Relaxed structures from a DFT study of the reaction N-H* + SiH3(NSi2H6) → N-SiH3* + disilazane (first ligand exchange) on β-Si3N4(0001) with 6.0 NH2 and 6.0 NH per nm²

They can include metastable forms and reference structures, such as a clean host or a free molecule. Learned potentials proposed many of the starting structures, and made any amorphous part.

A slab (H54N70Si48), relaxed in r2SCAN+rVV10 with the first 60 atoms held:
172
Lattice="13.1581 0 0 -6.5791 11.3953 0 0 0 25" pbc="T T F"
H 10.907 0.976 6
H 6.859 1.361 6
H 1.971 1.461 6
H 4.328 4.775 6
H 0.28 5.159 6
H 8.55 5.26 6
H -2.251 8.573 6
H 6.859 8.958 6
H 1.971 9.058 6
H 4.546 1.866 6.36
H -0.657 2.727 6.36
H 9.269 3.005 6.359
H -2.033 5.664 6.36
H 5.922 6.525 6.36
H 2.689 6.803 6.359
H 4.546 9.463 6.36
H -0.657 10.323 6.36
H -3.89 10.602 6.359
N 8.772 0 7.197
Si 10.487 0.212 7.197
Si 7.731 1.379 7.197
Si 1.52 2.207 7.197
N -0.203 2.392 7.197
N 4.609 2.426 7.197
N 8.752 2.779 7.197
N 2.193 3.798 7.197
Si 3.908 4.011 7.197
Si 1.152 5.177 7.197
Si 8.099 6.006 7.197
N -1.97 6.225 7.197
N 6.376 6.191 7.197
N 2.173 6.577 7.197
N -4.386 7.597 7.197
Si -2.672 7.809 7.197
Si 7.731 8.975 7.197
Si 1.52 9.804 7.197
N -0.203 9.989 7.197
N 4.609 10.023 7.197
N -4.406 10.375 7.197
N 4.386 0 8.649
N 10.985 1.02 8.649
N 1.97 1.372 8.649
N 6.783 1.406 8.649
Si 5.059 1.591 8.649
Si -1.152 2.42 8.649
Si 9.251 3.586 8.649
N -2.193 3.799 8.649
N 4.406 4.818 8.649
N 0.203 5.205 8.649
N 8.549 5.171 8.649
Si -1.52 5.389 8.649
Si 5.427 6.218 8.649
Si 2.672 7.384 8.649
N 4.386 7.597 8.649
N -2.173 8.617 8.649
N 1.97 8.969 8.649
N 6.782 9.003 8.649
Si 5.059 9.188 8.649
Si -1.152 10.017 8.649
Si -3.908 11.183 8.649
N 8.772 0 10.131
Si 10.493 0.2 10.102
Si 7.738 1.39 10.102
Si 1.506 2.208 10.102
N -0.218 2.39 10.093
N 4.618 2.412 10.096
N 8.758 2.792 10.093
N 2.193 3.798 10.13
Si 3.914 3.999 10.103
Si 1.16 5.189 10.101
Si 8.084 6.006 10.102
N -1.961 6.212 10.093
N 6.359 6.19 10.095
N 2.181 6.592 10.095
N -4.386 7.597 10.13
Si -2.665 7.797 10.1
Si 7.738 8.987 10.102
Si 1.506 9.805 10.103
N -0.219 9.989 10.095
N 4.617 10.009 10.095
N -4.398 10.389 10.096
N 10.99 1.001 11.556
N 1.951 1.377 11.557
N 6.795 1.421 11.56
Si 5.074 1.587 11.558
Si -1.164 2.407 11.553
Si 9.249 3.604 11.551
N -2.191 3.797 11.638
N 4.411 4.799 11.558
N 0.217 5.218 11.555
N 8.53 5.174 11.555
Si -1.502 5.382 11.551
Si 5.415 6.206 11.557
Si 2.667 7.401 11.557
N 4.386 7.597 11.649
N -2.168 8.599 11.556
N 1.952 8.975 11.558
N 6.796 9.018 11.558
Si 5.076 9.184 11.557
Si -1.164 10.005 11.556
Si -3.913 11.199 11.559
N 4.386 0 11.652
N -0.161 2.424 12.934
N 4.563 2.451 12.942
N 8.768 2.725 12.932
N -2.021 6.241 12.93
N 6.421 6.216 12.939
N 2.174 6.524 12.937
N -0.156 10.019 12.936
N 4.561 10.049 12.939
N -4.402 10.319 12.941
Si 10.478 0.227 13.021
Si 7.732 1.37 13.016
Si 1.532 2.212 13.018
Si 3.896 4.025 13.022
Si 1.143 5.163 13.02
Si 8.116 6.005 13.02
Si -2.684 7.813 13.011
Si 7.723 8.958 13.022
Si 1.539 9.808 13.023
N 8.772 0.003 13.187
N 2.192 3.799 13.182
N 8.771 7.595 13.18
H 4.151 1.819 13.628
H 9.526 2.68 13.612
H -0.503 3.098 13.619
H -2.433 5.609 13.616
H 2.929 6.482 13.622
H 6.083 6.894 13.621
H 4.147 9.416 13.623
H -3.655 10.291 13.634
H -0.516 10.656 13.642
N 10.918 1.128 14.43
N 2.079 1.381 14.427
N 4.337 4.925 14.429
N 0.142 5.093 14.427
N 8.68 5.178 14.429
N -2.215 8.677 14.436
N 6.724 8.884 14.428
N 2.102 8.974 14.428
N 6.757 1.376 14.458
H 6.114 2.159 14.513
H 1.759 0.434 14.571
H 11.898 1.331 14.564
H 8.374 4.226 14.567
H 5.314 5.138 14.565
H -0.524 5.839 14.567
H 1.788 8.023 14.559
H -1.217 8.8 14.554
H 6.057 9.629 14.571
H 10.492 0.795 15.284
H 7.346 1.36 15.283
H 2.041 1.918 15.282
H 3.901 4.612 15.286
H 0.635 4.875 15.282
H 8.619 5.716 15.282
H -2.62 8.282 15.276
H 7.22 8.66 15.28
H 2.024 9.506 15.283
H 4.296 0.108 15.401
H -0.154 10.349 15.969
Si -1.354 11.07 16.459
H -4.502 10.935 16.832
H -4.37 8.531 16.99
H 5.686 0.853 17.244
H -0.689 7.732 17.329
N -2.176 9.939 17.518
Si -3.894 9.815 17.589
Si -1.195 8.745 18.297
H -0.02 9.379 18.947
H -4.383 9.843 18.99
H -2.017 8.049 19.319

A slab (H54N70Si48), relaxed in r2SCAN+rVV10 with the first 60 atoms held:
172
Lattice="13.1581 0 0 -6.5791 11.3953 0 0 0 25" pbc="T T F"
H 10.907 0.976 6
H 6.859 1.361 6
H 1.971 1.461 6
H 4.328 4.775 6
H 0.28 5.159 6
H 8.55 5.26 6
H -2.251 8.573 6
H 6.859 8.958 6
H 1.971 9.058 6
H 4.546 1.866 6.36
H -0.657 2.727 6.36
H 9.269 3.005 6.359
H -2.033 5.664 6.36
H 5.922 6.525 6.36
H 2.689 6.803 6.359
H 4.546 9.463 6.36
H -0.657 10.323 6.36
H -3.89 10.602 6.359
N 8.772 0 7.197
Si 10.487 0.212 7.197
Si 7.731 1.379 7.197
Si 1.52 2.207 7.197
N -0.203 2.392 7.197
N 4.609 2.426 7.197
N 8.752 2.779 7.197
N 2.193 3.798 7.197
Si 3.908 4.011 7.197
Si 1.152 5.177 7.197
Si 8.099 6.006 7.197
N -1.97 6.225 7.197
N 6.376 6.191 7.197
N 2.173 6.577 7.197
N -4.386 7.597 7.197
Si -2.672 7.809 7.197
Si 7.731 8.975 7.197
Si 1.52 9.804 7.197
N -0.203 9.989 7.197
N 4.609 10.023 7.197
N -4.406 10.375 7.197
N 4.386 0 8.649
N 10.985 1.02 8.649
N 1.97 1.372 8.649
N 6.783 1.406 8.649
Si 5.059 1.591 8.649
Si -1.152 2.42 8.649
Si 9.251 3.586 8.649
N -2.193 3.799 8.649
N 4.406 4.818 8.649
N 0.203 5.205 8.649
N 8.549 5.171 8.649
Si -1.52 5.389 8.649
Si 5.427 6.218 8.649
Si 2.672 7.384 8.649
N 4.386 7.597 8.649
N -2.173 8.617 8.649
N 1.97 8.969 8.649
N 6.782 9.003 8.649
Si 5.059 9.188 8.649
Si -1.152 10.017 8.649
Si -3.908 11.183 8.649
N 8.772 0 10.129
Si 10.493 0.199 10.102
Si 7.738 1.39 10.102
Si 1.506 2.207 10.102
N -0.218 2.39 10.093
N 4.617 2.413 10.096
N 8.758 2.792 10.093
N 2.193 3.798 10.129
Si 3.914 3.999 10.102
Si 1.16 5.189 10.101
Si 8.084 6.007 10.102
N -1.962 6.212 10.093
N 6.36 6.191 10.095
N 2.181 6.591 10.095
N -4.386 7.597 10.131
Si -2.665 7.797 10.101
Si 7.738 8.988 10.103
Si 1.506 9.804 10.103
N -0.22 9.989 10.096
N 4.618 10.009 10.095
N -4.397 10.389 10.097
Si -1.503 5.38 11.55
N 10.99 1 11.556
N 1.951 1.376 11.558
N 6.795 1.421 11.557
Si 5.076 1.589 11.558
Si -1.165 2.405 11.553
Si 9.247 3.603 11.552
N 10.965 3.796 11.639
N 4.41 4.801 11.555
N 0.216 5.218 11.554
N 8.53 5.174 11.555
Si 5.414 6.207 11.556
Si 2.666 7.402 11.557
N 4.386 7.598 11.649
N -2.169 8.599 11.557
N 1.951 8.975 11.558
N 6.797 9.019 11.559
Si 5.076 9.185 11.558
Si -1.163 10.006 11.558
Si -3.911 11.2 11.559
N 4.387 0.001 11.653
N -0.162 2.421 12.934
N 4.564 2.456 12.94
N 8.761 2.726 12.933
N -2.026 6.238 12.929
N 6.42 6.219 12.937
N 2.171 6.526 12.939
N -0.158 10.014 12.94
N 4.564 10.05 12.94
N -4.398 10.318 12.942
Si 10.477 0.227 13.021
Si 7.728 1.368 13.016
Si 1.531 2.213 13.019
Si 3.896 4.029 13.019
Si 1.142 5.162 13.019
Si 8.114 6.004 13.019
Si -2.686 7.81 13.01
Si 7.724 8.959 13.024
Si 1.539 9.807 13.022
N 8.771 0.002 13.18
N 2.191 3.8 13.181
N 8.771 7.595 13.183
H 4.159 1.824 13.63
H 9.517 2.681 13.615
H -0.506 3.091 13.621
H -2.442 5.605 13.611
H 2.927 6.48 13.621
H 6.079 6.892 13.622
H 4.147 9.418 13.624
H -3.66 10.304 13.642
H -0.505 10.674 13.634
N 10.91 1.13 14.43
N 6.744 1.327 14.44
N 2.077 1.387 14.433
N 4.331 4.938 14.422
N 0.14 5.09 14.425
N 8.673 5.174 14.428
N -2.192 8.655 14.447
N 6.727 8.891 14.432
N 2.102 8.98 14.43
H -1.187 8.761 14.517
H 1.751 0.444 14.589
H 11.889 1.329 14.58
H 6.097 2.095 14.562
H 8.365 4.221 14.558
H 5.312 5.135 14.561
H -0.531 5.832 14.56
H 1.794 8.029 14.571
H 6.057 9.633 14.569
H 10.46 0.82 15.28
H 7.284 1.174 15.282
H 2.047 1.934 15.282
H 3.901 4.612 15.276
H 0.631 4.874 15.281
H 8.596 5.706 15.284
H -2.551 8.2 15.279
H 7.222 8.675 15.287
H 2.037 9.52 15.283
H 4.238 0.085 15.365
H -0.408 10.104 16.102
Si -1.624 10.858 16.491
H 4.846 3.223 16.935
H 8.15 0.575 17.221
H -2.54 9.94 17.223
N 5.516 0.717 17.582
H 3.1 1.708 17.587
Si 4.511 2.094 17.847
Si 7.09 0.561 18.271
H 0.656 10.678 19.013
H 7.33 1.702 19.189
H 4.638 2.579 19.242

A slab (H54N70Si48), relaxed in r2SCAN+rVV10 with the first 60 atoms held:
172
Lattice="13.1581 0 0 -6.5791 11.3953 0 0 0 25" pbc="T T F"
H 10.907 0.976 6
H 6.859 1.361 6
H 1.971 1.461 6
H 4.328 4.775 6
H 0.28 5.159 6
H 8.55 5.26 6
H -2.251 8.573 6
H 6.859 8.958 6
H 1.971 9.058 6
H 4.546 1.866 6.36
H -0.657 2.727 6.36
H 9.269 3.005 6.359
H -2.033 5.664 6.36
H 5.922 6.525 6.36
H 2.689 6.803 6.359
H 4.546 9.463 6.36
H -0.657 10.323 6.36
H -3.89 10.602 6.359
N 8.772 0 7.197
Si 10.487 0.212 7.197
Si 7.731 1.379 7.197
Si 1.52 2.207 7.197
N -0.203 2.392 7.197
N 4.609 2.426 7.197
N 8.752 2.779 7.197
N 2.193 3.798 7.197
Si 3.908 4.011 7.197
Si 1.152 5.177 7.197
Si 8.099 6.006 7.197
N -1.97 6.225 7.197
N 6.376 6.191 7.197
N 2.173 6.577 7.197
N -4.386 7.597 7.197
Si -2.672 7.809 7.197
Si 7.731 8.975 7.197
Si 1.52 9.804 7.197
N -0.203 9.989 7.197
N 4.609 10.023 7.197
N -4.406 10.375 7.197
N 4.386 0 8.649
N 10.985 1.02 8.649
N 1.97 1.372 8.649
N 6.783 1.406 8.649
Si 5.059 1.591 8.649
Si -1.152 2.42 8.649
Si 9.251 3.586 8.649
N -2.193 3.799 8.649
N 4.406 4.818 8.649
N 0.203 5.205 8.649
N 8.549 5.171 8.649
Si -1.52 5.389 8.649
Si 5.427 6.218 8.649
Si 2.672 7.384 8.649
N 4.386 7.597 8.649
N -2.173 8.617 8.649
N 1.97 8.969 8.649
N 6.782 9.003 8.649
Si 5.059 9.188 8.649
Si -1.152 10.017 8.649
Si -3.908 11.183 8.649
N 8.772 0.001 10.129
Si 10.493 0.2 10.102
Si 7.739 1.391 10.101
Si 1.505 2.208 10.102
N -0.219 2.393 10.094
N 4.618 2.414 10.093
N 8.76 2.793 10.095
N 2.194 3.799 10.132
Si 3.914 3.999 10.102
Si 1.159 5.188 10.103
Si 8.084 6.006 10.103
N -1.961 6.211 10.095
N 6.359 6.191 10.096
N 2.182 6.591 10.096
N 8.771 7.596 10.13
Si -2.666 7.796 10.101
Si 7.738 8.987 10.102
Si 1.506 9.805 10.101
N -0.218 9.987 10.093
N 4.618 10.009 10.096
N -4.4 10.389 10.093
Si 5.076 1.581 11.55
N 10.99 1.002 11.555
N 1.951 1.376 11.555
N 6.795 1.419 11.555
Si -1.164 2.409 11.556
Si 9.245 3.603 11.557
N -2.194 3.799 11.649
N 4.412 4.801 11.561
N 0.217 5.218 11.558
N 8.528 5.175 11.559
Si -1.503 5.385 11.557
Si 5.416 6.209 11.559
Si 2.667 7.402 11.556
N -2.169 8.597 11.556
N 1.952 8.974 11.556
N 6.796 9.018 11.558
Si 5.076 9.186 11.56
Si -1.166 10.002 11.552
Si -3.911 11.199 11.552
N -2.193 11.392 11.639
N 4.386 7.599 11.654
N -0.157 2.422 12.936
N 4.553 2.436 12.93
N 8.751 2.726 12.939
N 6.418 6.22 12.944
N -2.018 6.251 12.938
N 2.174 6.52 12.935
N -0.162 10.019 12.932
N 4.563 10.052 12.942
N -4.398 10.323 12.934
Si 10.476 0.231 13.02
Si 7.722 1.363 13.019
Si 1.536 2.206 13.02
Si 3.898 4.011 13.014
Si 1.144 5.158 13.023
Si 8.115 6.009 13.023
Si -2.682 7.823 13.02
Si 7.729 8.965 13.02
Si 1.531 9.811 13.014
N 8.772 0.001 13.18
N 2.195 3.796 13.185
N -4.387 7.598 13.184
H 4.134 1.802 13.61
H 9.509 2.677 13.619
H -0.497 3.098 13.62
H -2.43 5.618 13.623
H 2.9 6.524 13.646
H 6.079 6.896 13.629
H 4.165 9.419 13.634
H -3.642 10.281 13.618
H -0.503 10.692 13.618
N 10.909 1.145 14.42
N 6.722 1.287 14.427
N 2.094 1.375 14.429
N 0.142 5.087 14.428
N 8.674 5.176 14.429
N -2.241 8.725 14.428
N 6.738 8.913 14.433
N 2.061 8.975 14.433
N 4.399 4.837 14.465
H 5.397 5.013 14.5
H 1.783 0.423 14.559
H 11.889 1.346 14.558
H 6.049 2.026 14.565
H 8.372 4.222 14.562
H -0.525 5.834 14.563
H 1.667 8.056 14.587
H -1.262 8.93 14.567
H 6.08 9.665 14.578
H 10.478 0.824 15.275
H 7.213 1.063 15.281
H 2.011 1.909 15.284
H 4.123 4.298 15.279
H 0.642 4.885 15.283
H 8.617 5.708 15.286
H -2.678 8.409 15.282
H 7.223 8.675 15.286
H 2.016 9.535 15.274
H 4.592 7.513 15.382
H 2.461 6.347 15.941
Si 3.731 6.927 16.427
H 4.469 10.436 16.559
H 4.488 5.89 17.181
N 3.302 8.237 17.514
H 0.799 7.465 17.577
Si 4.476 9.49 17.709
H 5.839 8.907 17.805
H 1.235 9.812 17.965
Si 1.734 8.43 18.208
H 4.179 10.257 18.945
H 1.73 8.211 19.678

A slab (H54N70Si48), relaxed in r2SCAN+rVV10 with the first 60 atoms held:
172
Lattice="13.1581 0 0 -6.5791 11.3953 0 0 0 25" pbc="T T F"
H 10.907 0.976 6
H 6.859 1.361 6
H 1.971 1.461 6
H 4.328 4.775 6
H 0.28 5.159 6
H 8.55 5.26 6
H -2.251 8.573 6
H 6.859 8.958 6
H 1.971 9.058 6
H 4.546 1.866 6.36
H -0.657 2.727 6.36
H 9.268 3.005 6.359
H -2.033 5.664 6.36
H 5.922 6.525 6.36
H 2.69 6.803 6.359
H 4.546 9.463 6.36
H -0.657 10.323 6.36
H -3.89 10.602 6.359
N 8.772 0 7.197
Si 10.487 0.212 7.197
Si 7.731 1.378 7.197
Si 1.52 2.207 7.197
N -0.203 2.392 7.197
N 4.609 2.426 7.197
N 8.752 2.779 7.197
N 2.193 3.798 7.197
Si 3.908 4.011 7.197
Si 1.152 5.177 7.197
Si 8.099 6.006 7.197
N -1.97 6.225 7.197
N 6.376 6.19 7.197
N 2.173 6.577 7.197
N -4.386 7.597 7.197
Si -2.672 7.809 7.197
Si 7.731 8.975 7.197
Si 1.52 9.804 7.197
N -0.203 9.989 7.197
N 4.609 10.023 7.197
N -4.406 10.375 7.197
N 4.386 0 8.649
N 10.985 1.02 8.649
N 1.97 1.372 8.649
N 6.782 1.406 8.649
Si 5.059 1.591 8.649
Si -1.152 2.42 8.649
Si 9.251 3.586 8.649
N -2.193 3.798 8.649
N 4.406 4.818 8.649
N 0.203 5.205 8.649
N 8.549 5.171 8.649
Si -1.52 5.39 8.649
Si 5.427 6.218 8.649
Si 2.672 7.384 8.649
N 4.386 7.597 8.649
N -2.173 8.617 8.649
N 1.97 8.969 8.649
N 6.782 9.003 8.649
Si 5.059 9.188 8.649
Si -1.152 10.017 8.649
Si -3.908 11.183 8.649
N 8.772 0 10.13
Si 10.493 0.2 10.102
Si 7.737 1.391 10.102
Si 1.506 2.208 10.102
N -0.218 2.39 10.094
N 4.617 2.412 10.097
N 8.758 2.792 10.093
N 2.193 3.798 10.132
Si 3.914 3.998 10.103
Si 1.159 5.189 10.102
Si 8.084 6.007 10.102
N -1.962 6.212 10.093
N 6.359 6.19 10.095
N 2.181 6.591 10.095
N -4.386 7.597 10.13
Si -2.666 7.797 10.101
Si 7.738 8.987 10.103
Si 1.506 9.805 10.102
N -0.219 9.989 10.096
N 4.617 10.009 10.095
N -4.399 10.39 10.096
N 10.99 1.001 11.556
N 1.952 1.377 11.558
N 6.795 1.421 11.557
Si 5.075 1.586 11.559
Si -1.166 2.408 11.552
Si 9.246 3.604 11.553
N 10.964 3.797 11.64
N 4.411 4.799 11.558
N 0.216 5.22 11.556
N 8.53 5.175 11.556
Si -1.504 5.382 11.551
Si 5.415 6.206 11.558
Si 2.667 7.402 11.557
N 4.386 7.597 11.65
N -2.168 8.599 11.556
N 1.952 8.974 11.557
N 6.796 9.017 11.558
Si 5.076 9.184 11.558
Si -1.163 10.005 11.557
Si -3.912 11.198 11.558
N 4.386 -0.001 11.653
N -0.162 2.429 12.933
N 4.556 2.451 12.94
N 8.757 2.728 12.935
N -2.022 6.241 12.932
N 6.421 6.216 12.94
N 2.173 6.527 12.939
N -0.158 10.016 12.941
N 4.564 10.05 12.94
N -4.405 10.322 12.941
Si 10.477 0.227 13.02
Si 7.728 1.367 13.018
Si 1.531 2.218 13.014
Si 3.896 4.026 13.023
Si 1.142 5.166 13.02
Si 8.115 6.005 13.021
Si -2.683 7.814 13.011
Si 7.723 8.957 13.023
Si 1.538 9.807 13.021
N 8.772 0.001 13.182
N 2.191 3.803 13.183
N -4.386 7.595 13.179
H 4.164 1.819 13.636
H 9.509 2.689 13.621
H -0.503 3.107 13.614
H -2.44 5.609 13.613
H 2.925 6.487 13.625
H 6.081 6.891 13.624
H 4.151 9.417 13.624
H -3.66 10.292 13.634
H -0.5 10.69 13.625
N 10.916 1.131 14.427
N 6.735 1.309 14.428
N 2.043 1.375 14.444
N 4.336 4.924 14.432
N 0.142 5.096 14.429
N 8.679 5.18 14.431
N -2.217 8.684 14.434
N 6.726 8.883 14.432
N 2.097 8.979 14.431
H 1.657 0.443 14.532
H -1.225 8.857 14.531
H 11.894 1.34 14.562
H 6.075 2.058 14.577
H 8.363 4.233 14.58
H 5.315 5.131 14.568
H -0.529 5.84 14.558
H 1.776 8.032 14.576
H 6.06 9.629 14.574
H 10.482 0.814 15.283
H 7.214 1.057 15.28
H 1.859 1.912 15.283
H 3.903 4.602 15.286
H 0.641 4.898 15.285
H 8.633 5.726 15.28
H -2.591 8.266 15.277
H 7.229 8.669 15.282
H 2.034 9.522 15.282
H 4.595 0.02 15.48
H -4.191 10.47 16.107
Si -2.893 11.023 16.57
H 0.043 8.362 17.031
H -3.845 7.738 17.122
H 0.194 10.77 17.065
H 3.392 0.818 17.418
N -2.167 9.76 17.541
Si -0.455 9.594 17.7
Si -3.219 8.558 18.2
H -4.32 9.17 18.985
H -2.422 7.657 19.07
H -0.046 9.53 19.126

A slab (H47N69Si46), relaxed in r2SCAN+rVV10 with the first 60 atoms held:
162
Lattice="13.1581 0 0 -6.5791 11.3953 0 0 0 25" pbc="T T F"
H 10.907 0.976 6
H 6.859 1.361 6
H 1.971 1.461 6
H 4.328 4.775 6
H 0.28 5.159 6
H 8.55 5.26 6
H -2.251 8.573 6
H 6.859 8.958 6
H 1.971 9.058 6
H 4.546 1.866 6.36
H -0.657 2.727 6.36
H 9.269 3.005 6.359
H -2.033 5.664 6.36
H 5.922 6.525 6.36
H 2.689 6.803 6.359
H 4.546 9.463 6.36
H -0.657 10.323 6.36
H -3.89 10.602 6.359
N 8.772 0 7.197
Si 10.487 0.212 7.197
Si 7.731 1.379 7.197
Si 1.52 2.207 7.197
N -0.203 2.392 7.197
N 4.609 2.426 7.197
N 8.752 2.779 7.197
N 2.193 3.798 7.197
Si 3.908 4.011 7.197
Si 1.152 5.177 7.197
Si 8.099 6.006 7.197
N -1.97 6.225 7.197
N 6.376 6.191 7.197
N 2.173 6.577 7.197
N -4.386 7.597 7.197
Si -2.672 7.809 7.197
Si 7.731 8.975 7.197
Si 1.52 9.804 7.197
N -0.203 9.989 7.197
N 4.609 10.023 7.197
N -4.406 10.375 7.197
N 4.386 0 8.649
N 10.985 1.02 8.649
N 1.97 1.372 8.649
N 6.783 1.406 8.649
Si 5.059 1.591 8.649
Si -1.152 2.42 8.649
Si 9.251 3.586 8.649
N -2.193 3.799 8.649
N 4.406 4.818 8.649
N 0.203 5.205 8.649
N 8.549 5.171 8.649
Si -1.52 5.389 8.649
Si 5.427 6.218 8.649
Si 2.672 7.384 8.649
N 4.386 7.597 8.649
N -2.173 8.617 8.649
N 1.97 8.969 8.649
N 6.782 9.003 8.649
Si 5.059 9.188 8.649
Si -1.152 10.017 8.649
Si -3.908 11.183 8.649
Si 10.492 0.201 10.102
Si 7.738 1.39 10.103
Si 1.506 2.208 10.102
N -0.219 2.392 10.094
N 4.619 2.414 10.095
N 8.76 2.792 10.094
N 2.193 3.799 10.13
Si 3.914 3.998 10.102
Si 1.159 5.189 10.102
Si 8.086 6.006 10.102
N -1.962 6.212 10.094
N 6.361 6.191 10.094
N 2.182 6.591 10.095
N -4.386 7.597 10.13
Si -2.665 7.797 10.102
Si 7.739 8.987 10.101
Si 1.505 9.803 10.102
N -0.219 9.988 10.094
N 4.617 10.01 10.095
N -4.399 10.389 10.094
N 2.193 11.394 10.134
N 4.384 0.002 11.646
N 10.988 1.003 11.556
N 1.952 1.377 11.556
N 6.797 1.418 11.558
Si 5.078 1.587 11.557
Si -1.164 2.409 11.556
Si 9.245 3.601 11.557
N -2.194 3.799 11.648
N 4.411 4.802 11.556
N 0.216 5.222 11.557
N 8.531 5.175 11.556
Si -1.505 5.386 11.556
Si 5.418 6.206 11.556
Si 2.67 7.4 11.555
N -2.17 8.601 11.555
N 1.949 8.97 11.559
N 6.796 9.016 11.556
Si 5.077 9.185 11.554
Si -1.166 10.007 11.553
Si -3.913 11.2 11.556
N 4.388 7.598 11.651
N -0.155 2.424 12.935
N 4.566 2.453 12.938
N 8.752 2.724 12.938
N 6.423 6.218 12.938
N -2.018 6.252 12.937
N 2.189 6.514 12.941
N -0.16 10.026 12.931
N 4.565 10.056 12.934
N -4.407 10.324 12.938
Si 10.478 0.235 13.024
Si 7.72 1.364 13.028
Si 1.539 2.208 13.02
Si 3.9 4.023 13.018
Si 1.144 5.156 13.019
Si 8.118 6.007 13.02
Si -2.681 7.826 13.02
Si 7.723 8.961 13.02
Si 1.53 9.812 13.017
N 2.195 3.798 13.182
N -4.387 7.598 13.184
N 2.195 11.393 13.2
H 4.16 1.82 13.626
H 9.505 2.684 13.624
H -0.497 3.097 13.62
H -2.432 5.619 13.621
H 2.974 6.415 13.587
H 6.082 6.894 13.62
H 4.216 9.417 13.643
H -3.652 10.284 13.622
H -0.506 10.692 13.62
H 1.823 7.936 14.334
N 10.92 1.147 14.42
N 6.723 1.291 14.431
N 2.098 1.379 14.428
N 4.334 4.936 14.422
N 0.144 5.096 14.425
N 8.679 5.176 14.427
N -2.238 8.727 14.426
N 1.986 8.936 14.433
N 6.722 8.893 14.43
H 11.9 1.355 14.548
H 1.783 0.43 14.57
H 6.066 2.038 14.597
H 8.367 4.227 14.569
H 5.314 5.137 14.561
H -0.523 5.844 14.553
H -1.258 8.923 14.568
H 6.091 9.663 14.598
H 10.497 0.828 15.28
H 7.187 0.993 15.277
H 2.043 1.918 15.281
H 3.895 4.624 15.277
H 0.64 4.896 15.283
H 8.634 5.714 15.281
H -2.679 8.415 15.28
H 7.216 8.638 15.275
Si 2.356 9.516 15.994
H 3.753 10.03 16.113
H 1.477 10.636 16.435
H 2.21 8.401 16.966
